Relaxed structures: Fm-3m ErAs(100) on Ccce AuSn4(010)

5 cells of ErAs(100) on 2 of AuSn4(010), with [031] along [101]; the film is strained by +1.8% and +1.6% in the plane and −0.2% along its normal. The learned potential PET-MAD placed the film on the substrate, for up to three pairs of terminations. DFT then relaxed up to 6 Å on each side of the interface, with the rest of the substrate held and the rest of the film rigid, and the same atoms of each slab alone.

The interface (25 As, 8 Au, 25 Er and 32 Sn atoms), relaxed in r2SCAN+rVV10:
90
Lattice="6.5157 6.5326 0 -6.5157 6.5326 0 0 0 38.4" pbc="T T F"
Au -0.003 6.525 7.195
Au -0.003 13.058 7.195
Sn 1.807 1.851 7.636
Sn -4.662 4.697 7.575
Sn -1.818 4.671 7.64
Sn 1.854 4.697 7.575
Sn -1.86 8.356 7.58
Sn 1.807 8.383 7.636
Sn 4.655 8.356 7.58
Sn -1.818 11.204 7.64
Sn 1.076 1.083 10.441
Sn -1.073 5.458 10.442
Sn 5.443 5.458 10.442
Sn 1.076 7.616 10.441
Sn -2.182 2.194 10.472
Sn -4.335 4.349 10.473
Sn 2.18 4.349 10.473
Sn -2.182 8.726 10.472
Au 0 3.266 11.995
Au -3.258 6.533 11.995
Au 3.258 6.533 11.995
Au 0 9.799 11.995
Sn -2.127 4.37 13.526
Sn 2.12 8.684 13.528
Sn -5.41 5.478 13.564
Sn 5.411 7.586 13.561
Sn 1.425 5.073 13.681
Sn -1.426 7.986 13.68
Sn 4.464 4.477 13.82
Sn -4.468 8.582 13.825
Sn -1.441 4.937 16.319
Sn 1.401 8.104 16.314
Sn -4.946 5.102 16.404
Sn 4.903 7.936 16.396
Au 3.233 3.252 16.717
Sn 1.449 5.272 16.892
Sn -1.492 7.77 16.887
Sn 1.222 1.46 16.967
Sn -1.27 11.577 16.951
Au 3.238 9.785 17.485
Er 3.236 3.252 19.65
As 0.616 1.931 19.697
Er -0.724 4.538 19.716
Er -4.558 5.819 19.729
As 1.909 5.875 19.663
As -1.955 7.161 19.663
Er 4.514 7.215 19.727
Er 0.678 8.499 19.714
As -0.661 11.105 19.692
As 3.236 9.784 19.97
As 3.236 3.251 22.525
As -0.663 4.559 22.544
As -4.581 5.875 22.549
As 4.537 7.159 22.549
As 0.619 8.476 22.543
Er 0.646 1.934 22.569
Er 1.921 5.848 22.562
Er -1.965 7.187 22.561
Er 3.236 9.783 22.646
Er -0.69 11.1 22.568
As 0.63 1.944 25.406
Er 3.236 3.25 25.406
Er -0.673 4.557 25.406
Er -4.583 5.864 25.406
As 1.933 5.864 25.406
As -1.976 7.17 25.406
Er 4.539 7.17 25.406
Er 0.63 8.477 25.406
As 3.236 9.783 25.406
As -0.673 11.09 25.406
Er 0.628 1.947 28.318
As 3.232 3.254 28.285
As -0.677 4.561 28.285
As -4.587 5.867 28.285
Er 1.932 5.866 28.318
Er -1.978 7.173 28.318
As 4.535 7.174 28.285
As 0.626 8.48 28.285
Er 3.235 9.786 28.318
Er -0.675 11.092 28.318
Er 3.232 3.255 31.106
Er -0.678 4.562 31.106
Er -4.587 5.868 31.106
Er 4.535 7.175 31.106
Er 0.625 8.481 31.106
As 0.628 1.948 31.248
As 1.931 5.867 31.248
As -1.979 7.174 31.248
As 3.234 9.787 31.248
As -0.675 11.094 31.248

The strained slab of Fm-3m ErAs(100) alone (25 As and 25 Er atoms), relaxed in r2SCAN+rVV10:
50
Lattice="6.5157 6.5326 0 -6.5157 6.5326 0 0 0 25.6" pbc="T T F"
As 0.637 1.939 7.041
As 1.94 5.859 7.041
As -1.969 7.165 7.041
As 3.244 9.778 7.041
As -0.666 11.085 7.041
Er -0.666 4.553 7.201
Er -4.576 5.859 7.201
Er 4.546 7.165 7.201
Er 0.637 8.472 7.201
Er -3.272 9.779 7.201
Er 0.637 1.939 9.933
Er 1.94 5.859 9.933
Er -1.969 7.165 9.933
Er 3.244 9.778 9.933
Er -0.666 11.085 9.933
As -0.666 4.552 9.965
As -4.575 5.859 9.965
As 4.547 7.165 9.965
As 0.637 8.472 9.965
As -3.272 9.778 9.965
As 0.638 1.939 12.8
Er -0.665 4.552 12.8
Er -4.575 5.858 12.8
As 1.941 5.858 12.8
As -1.969 7.165 12.8
Er 4.547 7.165 12.8
Er 0.638 8.471 12.8
Er -3.272 9.778 12.8
As 3.244 9.778 12.8
As -0.665 11.084 12.8
Er 0.636 1.941 15.711
As 3.24 3.249 15.679
As -0.669 4.555 15.679
As -4.579 5.862 15.679
Er 1.939 5.861 15.711
Er -1.97 7.168 15.711
As 4.543 7.168 15.679
As 0.634 8.475 15.679
Er 3.242 9.781 15.711
Er -0.667 11.087 15.711
Er 3.239 3.25 18.5
Er -0.67 4.556 18.5
Er -4.58 5.863 18.5
Er 4.542 7.17 18.5
Er 0.633 8.476 18.5
As 0.635 1.943 18.642
As 1.938 5.862 18.642
As -1.971 7.169 18.642
As 3.242 9.782 18.642
As -0.668 11.088 18.642
